Relaxed structures from a DFT study of one Ti atom on free-standing monolayer 1H-MoTe2 with two Te vacancies, one in each face and as close as they can be

They can include metastable forms and reference structures, such as a clean host or a free molecule. Learned potentials proposed many of the starting structures, and made any amorphous part.

A slab (Mo21Te40Ti), relaxed in r2SCAN+rVV10:
62
Lattice="15.928 3.0653 0 -10.6187 12.2614 0 0 0 18" pbc="T T F"
Te -1.678 2.965 7.189
Te 1.741 2.954 7.194
Te 5.327 3.036 7.226
Te 12.527 3.048 7.195
Te 8.913 3.057 7.228
Te -3.502 6.084 7.226
Te 0.035 6.097 7.225
Te 3.555 6.079 7.227
Te 7.107 6.114 7.222
Te 10.662 6.112 7.226
Te -5.301 9.182 7.225
Te -1.742 9.18 7.219
Te 1.818 9.203 7.226
Te 5.33 9.195 7.225
Te 8.852 9.207 7.227
Te -7.156 12.231 7.189
Te -3.544 12.252 7.226
Te 0.039 12.26 7.226
Te 3.607 12.342 7.189
Te 7.052 12.341 7.193
Mo 1.553 0.855 8.99
Mo 14.438 3.934 8.991
Mo -3.474 4.019 9.01
Mo 0.031 4.02 9
Mo 3.534 4.012 9.01
Mo 7.118 4.069 9.017
Mo 10.714 4.072 9.011
Mo -5.284 7.127 9.013
Mo -1.741 7.128 9.012
Mo 1.806 7.139 9.013
Mo 5.329 7.128 9.017
Mo 8.873 7.147 9.017
Mo -7.098 10.224 9
Mo -3.52 10.204 9.012
Mo 0.034 10.207 9.012
Mo 3.593 10.261 9.01
Mo 7.072 10.259 9.01
Mo -5.347 13.26 9.01
Mo -1.75 13.273 9.013
Mo 1.839 13.296 9
Mo 5.329 13.553 8.99
Te -1.67 2.917 10.793
Te 1.729 2.907 10.789
Te 5.328 3.036 10.8
Te 8.917 3.057 10.802
Te 12.573 3.061 10.79
Te -3.5 6.081 10.8
Te 0.033 6.091 10.79
Te 3.553 6.076 10.801
Te 7.106 6.115 10.812
Te 10.662 6.114 10.8
Te -5.306 9.187 10.79
Te -1.742 9.18 10.806
Te 1.82 9.207 10.8
Te 5.33 9.194 10.799
Te 8.849 9.211 10.801
Ti -10.59 12.243 10.78
Te -7.203 12.249 10.793
Te -3.547 12.251 10.801
Te 0.045 12.262 10.79
Te 3.646 12.374 10.793
Te 7.017 12.375 10.789

A slab (Mo21Te40Ti, net moment 2 μB), relaxed in r2SCAN+rVV10:
62
Lattice="15.928 3.0653 0 -10.6187 12.2614 0 0 0 18" pbc="T T F"
Te -1.707 2.982 7.189
Te 1.712 2.97 7.193
Te 5.298 3.053 7.225
Te 8.884 3.074 7.226
Te 12.498 3.065 7.193
Te -3.532 6.101 7.226
Te 0.006 6.114 7.226
Te 3.527 6.096 7.227
Te 7.078 6.132 7.22
Te 10.633 6.13 7.225
Te -5.329 9.199 7.225
Te -1.771 9.196 7.218
Te 1.79 9.22 7.225
Te 5.301 9.212 7.226
Te 8.822 9.225 7.227
Te -7.185 12.247 7.188
Te -3.573 12.269 7.225
Te 0.01 12.277 7.225
Te 3.578 12.36 7.189
Te 7.022 12.36 7.194
Mo 1.524 0.871 8.989
Mo 5.243 1.015 9.01
Mo 0.003 4.035 9
Mo 3.505 4.028 9.01
Mo 14.41 3.95 8.99
Mo 7.09 4.087 9.016
Mo 10.685 4.089 9.009
Mo -5.313 7.144 9.012
Mo -1.771 7.145 9.012
Mo 5.301 7.144 9.017
Mo 12.425 7.1 9.01
Mo 1.778 7.157 9.013
Mo 8.843 7.165 9.016
Mo -7.127 10.24 8.999
Mo -3.548 10.222 9.011
Mo 0.005 10.223 9.011
Mo 3.564 10.277 9.01
Mo 7.042 10.277 9.01
Mo -1.78 13.29 9.012
Mo 1.81 13.314 8.999
Mo 5.299 13.573 8.99
Ti 0 0.001 10.78
Te -1.699 2.932 10.793
Te 1.701 2.923 10.789
Te 5.299 3.053 10.798
Te 8.888 3.074 10.801
Te 12.545 3.079 10.789
Te -3.53 6.098 10.8
Te 0.005 6.107 10.789
Te 3.525 6.092 10.801
Te 7.078 6.132 10.812
Te 10.633 6.13 10.798
Te -5.335 9.204 10.789
Te -1.771 9.197 10.806
Te 1.791 9.223 10.801
Te 5.3 9.211 10.799
Te 8.82 9.229 10.801
Te -7.232 12.265 10.792
Te -3.576 12.268 10.8
Te 0.016 12.28 10.789
Te 3.616 12.392 10.792
Te 6.988 12.393 10.789

A slab (Mo21Te40Ti), relaxed in r2SCAN+rVV10:
62
Lattice="15.928 3.0653 0 -10.6187 12.2614 0 0 0 18" pbc="T T F"
Te -1.79 3.174 6.893
Te -6.916 12.093 6.897
Te 1.648 2.802 7.008
Te -3.548 6.122 7.035
Te 0.032 6.23 6.989
Te 5.244 3.027 7.056
Te 3.483 6.121 7.105
Te 10.521 6.074 7.117
Te 6.991 6.158 7.107
Te -5.232 9.116 7.067
Te -1.728 9.192 7.119
Te 8.792 9.219 7.133
Te -3.494 12.233 7.112
Te -0.003 12.285 7.149
Te 7.098 12.365 7.061
Te 8.791 3.035 7.155
Te 1.831 9.326 7.175
Te 5.251 9.324 7.152
Te 12.429 3.161 7.402
Te 3.68 12.72 7.455
Mo -0.34 1.471 8.509
Mo 1.993 0.509 8.754
Mo 3.433 3.976 8.814
Mo -0.07 4.219 8.756
Mo 12.307 7.157 8.816
Mo 6.961 4.085 8.89
Mo -5.272 7.11 8.886
Mo -1.754 7.087 8.858
Mo 8.781 7.149 8.908
Mo 1.725 7.175 8.892
Mo 5.244 7.201 8.904
Mo -6.962 10.143 8.874
Mo -3.531 10.173 8.897
Mo -0.011 10.239 8.95
Mo 7.046 10.316 8.922
Mo -5.32 13.242 8.854
Mo 10.435 4.087 9.025
Mo 3.581 10.389 8.989
Mo -1.797 13.25 8.968
Mo 5.877 13.758 8.971
Mo 1.508 13.27 9.121
Ti 14.064 2.788 9.51
Te 1.546 2.703 10.419
Te -1.806 2.784 10.412
Te 5.161 3.017 10.646
Te 3.46 6.042 10.632
Te -3.506 6.055 10.674
Te -0.008 6.083 10.693
Te 6.986 6.142 10.691
Te 10.568 6.179 10.715
Te -5.246 9.116 10.707
Te -1.772 9.115 10.684
Te 1.8 9.236 10.712
Te 8.821 9.22 10.677
Te 5.295 9.258 10.723
Te -7.017 12.144 10.741
Te -3.599 12.216 10.702
Te 8.634 3.05 10.76
Te 7.184 12.349 10.796
Te 3.727 12.57 10.766
Te -0.155 12.152 10.88
Te 11.947 2.982 11.107

A slab (Mo21Te40Ti, net moment 2 μB), relaxed in r2SCAN+rVV10:
62
Lattice="15.928 3.0653 0 -10.6187 12.2614 0 0 0 18" pbc="T T F"
Te 12.009 3.018 7.013
Te -6.896 12.115 7.036
Te -0.014 6.094 7.131
Te -0.111 12.173 7.142
Te 5.229 3.021 7.184
Te 8.685 3.041 7.239
Te -3.524 5.976 7.216
Te 3.478 6.111 7.238
Te 10.515 6.124 7.199
Te 6.963 6.187 7.216
Te -5.255 9.086 7.191
Te -1.773 9.102 7.222
Te 8.777 9.242 7.23
Te 1.81 9.277 7.244
Te 5.239 9.38 7.223
Te -3.54 12.189 7.181
Te 7.093 12.454 7.165
Te -1.788 2.665 7.256
Te 1.686 2.838 7.27
Te 3.678 12.818 7.367
Mo 2.218 0.655 9
Mo -0.043 1.503 9.001
Ti 13.754 3.067 9
Mo 3.506 4.005 9.001
Mo 6.91 4.106 9
Mo 10.447 4.107 9
Mo -0.115 4.18 9.001
Mo -1.759 7.029 9
Mo 12.338 6.986 9
Mo -5.283 7.076 9
Mo 1.694 7.14 9
Mo 8.76 7.17 9
Mo 5.219 7.27 9
Mo -6.973 10.187 9
Mo -3.548 10.16 9
Mo -0.031 10.195 9
Mo 7.027 10.382 9
Mo 3.538 10.497 9
Mo -5.271 13.243 9
Mo -1.83 13.189 9
Mo 1.434 13.327 9
Mo 5.789 13.887 9
Te 3.678 12.818 10.633
Te -1.788 2.665 10.745
Te 1.686 2.838 10.731
Te 5.229 3.021 10.817
Te 8.685 3.04 10.761
Te -3.524 5.976 10.784
Te 3.478 6.111 10.763
Te 10.515 6.124 10.802
Te 6.963 6.187 10.785
Te -5.255 9.086 10.809
Te -1.773 9.102 10.779
Te 8.777 9.243 10.771
Te 1.81 9.277 10.756
Te 5.239 9.38 10.777
Te -3.54 12.189 10.82
Te 7.093 12.454 10.835
Te -0.014 6.094 10.87
Te -0.111 12.173 10.859
Te 12.009 3.018 10.987
Te -6.896 12.115 10.965

A slab (Mo21Te40Ti), relaxed in r2SCAN+rVV10:
62
Lattice="15.928 3.0653 0 -10.6187 12.2614 0 0 0 18" pbc="T T F"
Te 1.729 3.287 6.88
Te 7.164 12.159 6.897
Te -1.661 3.023 7.046
Te -5.255 9.128 6.99
Te -7.373 12.28 7.003
Te 5.296 3.055 7.065
Te 10.711 6.001 7.146
Te -3.537 6.056 7.114
Te 7.108 6.085 7.115
Te -0.035 6.237 7.055
Te 3.546 6.182 7.085
Te 8.878 9.098 7.052
Te -1.8 9.228 7.131
Te 5.234 9.196 7.118
Te 1.725 9.259 7.147
Te -0.032 12.25 7.15
Te -3.63 12.259 7.11
Te 8.963 3.023 7.182
Te 12.831 2.964 7.449
Te 3.629 12.285 7.369
Mo -9.522 11.226 8.494
Mo 1.44 1.473 8.741
Mo 5.135 1.013 8.822
Mo 3.521 4.109 8.837
Mo -7.021 10.07 8.76
Mo 7.09 10.12 8.825
Mo 7.082 4.033 8.896
Mo 0.014 4.214 8.855
Mo -5.339 7.136 8.862
Mo 5.326 7.148 8.896
Mo 8.898 7.096 8.903
Mo 12.458 7.066 8.913
Mo -1.8 7.162 8.892
Mo 1.736 7.179 8.887
Mo -3.637 10.197 8.889
Mo -1.832 13.22 8.944
Mo -1.075 1.273 8.96
Mo 10.771 4.029 8.989
Mo 3.466 10.122 9.028
Mo -0.058 10.229 8.975
Mo 1.597 13.075 9.114
Ti 4.123 13.853 9.487
Te -7.525 12.242 10.418
Te 6.805 12.358 10.396
Te 5.235 3.017 10.638
Te 8.88 3.032 10.708
Te 1.726 3.182 10.724
Te -3.568 6.094 10.664
Te 3.536 6.123 10.659
Te 7.099 6.077 10.681
Te 10.684 6.084 10.724
Te -0.033 6.191 10.694
Te -5.399 9.165 10.696
Te -1.882 9.182 10.708
Te 5.343 9.16 10.717
Te 8.842 9.177 10.675
Te -3.743 12.257 10.659
Te -1.628 3.108 10.781
Te 12.738 3.077 10.755
Te 1.664 9.107 10.775
Te -0.219 12.196 10.875
Te 3.234 11.97 11.12

A slab (Mo21Te40Ti, net moment 2 μB), relaxed in r2SCAN+rVV10:
62
Lattice="15.928 3.0653 0 -10.6187 12.2614 0 0 0 18" pbc="T T F"
Te 1.79 3.313 7.026
Te 3.275 11.99 7.014
Te -5.417 9.141 7.129
Te -0.176 12.17 7.136
Te -1.586 2.959 7.159
Te 8.97 3.014 7.238
Te 5.324 3.092 7.206
Te -3.592 6.027 7.237
Te 10.734 5.984 7.225
Te 7.139 6.106 7.222
Te -0.073 6.168 7.189
Te 3.568 6.192 7.205
Te 1.639 9.128 7.217
Te -1.922 9.163 7.205
Te 5.275 9.196 7.188
Te 8.774 9.192 7.236
Te -3.691 12.248 7.227
Te -7.331 12.301 7.258
Te 6.712 12.457 7.268
Te 12.927 2.907 7.366
Mo 5.184 1.078 9
Mo 1.721 1.625 9
Mo 10.859 3.937 9
Mo 0.045 4.147 9
Mo 7.137 4.051 9
Mo 3.576 4.164 9
Mo 14.917 4.183 9
Mo 12.499 6.999 9
Mo -5.379 7.146 9
Mo -1.846 7.129 9
Mo 1.714 7.112 9
Mo 8.927 7.095 9
Mo 5.343 7.181 9
Mo -7.09 10.061 9
Mo 3.452 10.093 9
Mo -3.714 10.17 9
Mo -0.154 10.184 9
Mo 6.945 10.257 9
Mo -9.35 11.513 9
Mo 1.585 12.975 9
Mo -1.843 13.208 9
Ti 4.199 13.452 9
Te 12.927 2.907 10.634
Te -7.331 12.301 10.742
Te 6.712 12.457 10.732
Te -1.586 2.959 10.842
Te 8.97 3.014 10.762
Te 5.324 3.092 10.794
Te -3.592 6.027 10.763
Te 10.734 5.984 10.775
Te 7.139 6.106 10.778
Te -0.073 6.168 10.811
Te 3.568 6.192 10.795
Te 1.639 9.128 10.783
Te -1.922 9.163 10.795
Te 5.275 9.197 10.812
Te 8.774 9.192 10.764
Te -3.691 12.248 10.773
Te -5.418 9.141 10.871
Te -0.176 12.17 10.864
Te 1.79 3.313 10.975
Te 3.275 11.99 10.986

A slab (Mo21Te40), relaxed in r2SCAN+rVV10:
61
Lattice="15.928 3.0653 0 -10.6187 12.2614 0 0 0 18" pbc="T T F"
Te -1.697 2.869 7.226
Te 1.7 2.853 7.231
Te 5.306 3.02 7.207
Te 8.903 3.043 7.214
Te 12.58 3.065 7.234
Te 3.52 6.047 7.213
Te -3.533 6.065 7.218
Te 0.004 6.06 7.212
Te 7.079 6.099 7.208
Te 10.633 6.103 7.208
Te -5.345 9.18 7.211
Te -1.77 9.164 7.215
Te 1.795 9.188 7.217
Te 5.298 9.175 7.207
Te 8.813 9.207 7.214
Te -3.573 12.24 7.218
Te -7.259 12.25 7.226
Te 0.031 12.252 7.212
Te 3.645 12.375 7.225
Te 6.954 12.383 7.234
Mo 1.387 0.759 8.999
Mo 14.552 3.841 9.001
Mo 0.002 3.986 9
Mo 3.512 3.978 9
Mo 7.096 4.049 9
Mo 10.699 4.071 9
Mo -5.321 7.126 9
Mo -1.764 7.1 9
Mo 1.771 7.11 9
Mo 5.295 7.109 9
Mo 8.846 7.139 9
Mo 12.421 7.057 9
Mo -7.14 10.22 9
Mo -3.561 10.19 9
Mo 0.013 10.201 9
Mo 3.578 10.247 9
Mo 7.024 10.249 9
Mo -5.381 13.255 9
Mo -1.761 13.258 9
Mo 1.829 13.287 9.001
Mo 5.295 13.702 9
Te -1.697 2.869 10.775
Te 1.7 2.852 10.767
Te 5.306 3.019 10.793
Te 8.903 3.043 10.786
Te 12.58 3.065 10.767
Te 3.521 6.047 10.786
Te -3.533 6.066 10.783
Te 0.004 6.06 10.788
Te 7.079 6.099 10.792
Te 10.633 6.104 10.793
Te -5.346 9.181 10.789
Te -1.771 9.164 10.785
Te 1.795 9.188 10.783
Te 5.298 9.174 10.793
Te 8.813 9.207 10.786
Te -7.259 12.25 10.773
Te -3.573 12.24 10.783
Te 0.031 12.252 10.789
Te 3.645 12.375 10.775
Te 6.955 12.383 10.766
